Relaxed surfaces of AgTa2F12 (P-1)

Miller indices refer to the conventional cell with roughly a = 5.2 Å, b = 5.5 Å, c = 9.0 Å, alpha = 75.9°, beta = 88.5°, gamma = 62.9°. A slab's termination, or an adsorbate's site, needn't be the most stable one. Unless it was free, the lattice is the bulk crystal's, which may come from another functional.

A (101) slab (3 Ag, 36 F and 6 Ta atoms, net moment 3 μB), relaxed in r2SCAN+rVV10:
45
Lattice="5.4727 0 0 -0.0314 10.0882 0 0 0 26.1806" pbc="T T F"
F 1.754 8.442 7.543
F 2.235 3.593 7.557
F 0.091 2.062 8.34
F 5.439 6.901 8.531
F 2.654 1.092 8.627
F 2.587 6.269 8.772
Ta 1.705 2.61 9.056
Ag 4.357 5.278 9.273
Ta 1.541 7.92 9.317
F 0.667 4.239 9.654
F 0.539 9.407 9.769
F 3.257 3.576 9.888
F 3.154 8.553 9.973
F 1.396 2.027 10.842
F 1.04 6.922 10.833
F 4.096 1.158 11.354
F 3.772 6.107 11.481
F 2.008 9.636 12.301
F 1.98 4.565 12.519
F 4.632 8.775 12.474
F 4.569 3.924 12.653
Ta 3.672 0.183 12.889
Ag 0.876 2.867 13.09
Ta 3.553 5.551 13.292
F 2.655 1.809 13.528
F 5.245 1.168 13.661
F 2.561 7.047 13.706
F 5.186 6.186 13.88
F 3.421 9.715 14.699
F 3.129 4.576 14.826
F 0.356 3.707 15.339
F 0.681 8.9 15.348
F 4.039 7.269 16.207
F 3.968 2.158 16.293
F 1.182 6.415 16.412
F 1.085 1.495 16.527
Ag 2.868 0.456 16.908
Ta 0.18 7.901 16.863
Ta 0.047 3.123 17.124
F 4.607 9.553 17.409
F 4.571 4.642 17.554
F 1.755 8.92 17.649
F 1.661 3.672 17.841
F 4.99 2.141 18.624
F 5.439 7.38 18.637

A (100) slab (3 Ag, 36 F and 6 Ta atoms, net moment 3 μB), relaxed in r2SCAN+rVV10:
45
Lattice="5.4727 0 0 2.0954 8.6233 0 0 0 29.9337" pbc="T T F"
F 5.041 1.734 7.564
F 3.266 0.782 9.153
F 3.842 3.565 9.183
Ta 4.846 2.032 9.391
F 0.414 0.3 9.604
F 0.993 2.893 9.657
F 2.019 5.969 9.718
Ag 4.268 8.25 10.502
F 4.404 1.805 11.208
F 5.408 4.974 11.234
F 6.036 7.508 11.346
Ta 1.584 5.768 11.518
F 2.545 4.225 11.81
F 3.155 6.99 11.776
F 1.669 1.423 12.064
F 6.82 6.091 13.382
F 5.958 3.282 13.639
F 5.365 0.532 13.702
Ta 1.471 1.75 13.93
F 2.476 0.006 14.084
F 3.11 2.578 14.157
F 4.06 5.592 14.189
Ag 6.349 7.898 14.967
F 1.069 1.581 15.745
F 2.02 4.595 15.777
F 2.653 7.167 15.85
Ta 3.659 5.422 16.003
F 5.238 6.64 16.232
F 4.645 3.891 16.294
F 3.782 1.082 16.552
F 3.461 5.75 17.87
F 2.584 2.948 18.123
F 1.974 0.183 18.158
Ta 3.546 1.405 18.415
F 6.662 8.288 18.587
F 5.194 2.198 18.7
F 6.199 5.368 18.726
Ag 2.957 7.546 19.432
F 3.11 1.204 20.216
F 4.136 4.279 20.277
F 4.715 6.873 20.33
Ta 5.757 5.141 20.543
F 1.287 3.608 20.751
F 1.863 6.391 20.781
F 5.561 5.439 22.37

A (101) slab (3 Ag, 36 F and 6 Ta atoms, net moment 3 μB), relaxed in r2SCAN+D4:
45
Lattice="5.4805 0 0 -0.0416 10.0973 0 0 0 26.1797" pbc="T T F"
F 2.186 3.652 7.472
F 1.73 8.541 7.463
F 0.066 2.108 8.283
F 5.421 6.991 8.444
F 2.638 1.173 8.573
F 2.569 6.364 8.684
Ta 1.674 2.686 8.989
Ag 4.333 5.374 9.198
Ta 1.514 8.01 9.235
F 0.629 4.319 9.561
F 0.513 9.49 9.704
F 3.228 3.668 9.8
F 3.123 8.632 9.908
F 1.015 6.998 10.742
F 1.373 2.13 10.785
F 4.078 1.198 11.368
F 3.773 6.132 11.461
F 1.997 9.68 12.313
F 1.987 4.6 12.52
F 4.618 8.823 12.472
F 4.588 3.959 12.64
Ta 3.671 0.219 12.904
Ag 0.879 2.902 13.09
Ta 3.567 5.585 13.276
F 2.65 1.845 13.539
F 5.251 1.204 13.66
F 2.578 7.078 13.707
F 5.199 6.222 13.867
F 3.423 9.769 14.719
F 3.16 4.606 14.812
F 0.385 3.674 15.395
F 0.701 8.904 15.437
F 4.073 7.27 16.271
F 4.01 2.136 16.38
F 1.203 6.411 16.476
F 1.129 1.485 16.619
Ta 0.203 7.892 16.945
Ag 2.905 0.431 16.982
Ta 0.084 3.118 17.191
F 4.628 9.537 17.495
F 4.601 4.631 17.606
F 1.775 8.91 17.736
F 1.692 3.696 17.897
F 5.052 2.152 18.707
F -0.014 7.36 18.716

A (100) slab (3 Ag, 36 F and 6 Ta atoms, net moment 3 μB), relaxed in r2SCAN+D4:
45
Lattice="5.4805 0 0 2.0921 8.6389 0 0 0 29.9146" pbc="T T F"
F 5.083 1.751 7.42
F 3.302 0.796 9.008
F 3.881 3.586 9.038
Ta 4.879 2.05 9.247
F 0.449 0.322 9.467
F 1.017 2.909 9.531
F 2.042 5.973 9.62
Ag 4.294 8.299 10.376
F 4.428 1.817 11.06
F 5.449 4.993 11.153
F 6.057 7.538 11.207
Ta 1.607 5.808 11.426
F 2.57 4.271 11.745
F 3.18 7.035 11.657
F 1.694 1.403 12.032
F 6.838 6.167 13.281
F 5.988 3.282 13.595
F 5.382 0.534 13.678
Ta 1.484 1.748 13.895
F 2.496 0.007 14.075
F 3.121 2.577 14.131
F 4.066 5.609 14.204
Ag 6.359 7.919 14.957
F 1.08 1.591 15.71
F 2.025 4.623 15.784
F 2.65 7.193 15.84
Ta 3.662 5.452 16.019
F 5.245 6.666 16.237
F 4.639 3.918 16.32
F 3.788 1.033 16.633
F 3.452 5.797 17.882
F 2.576 2.929 18.17
F 1.966 0.165 18.257
Ta 3.539 1.392 18.489
F 6.661 8.301 18.708
F 5.178 2.207 18.762
F 6.198 5.383 18.854
Ag 2.944 7.54 19.538
F 3.104 1.227 20.295
F 4.129 4.291 20.384
F 4.697 6.878 20.448
Ta 5.748 5.15 20.668
F 1.265 3.614 20.877
F 1.844 6.404 20.906
F 5.544 5.449 22.495
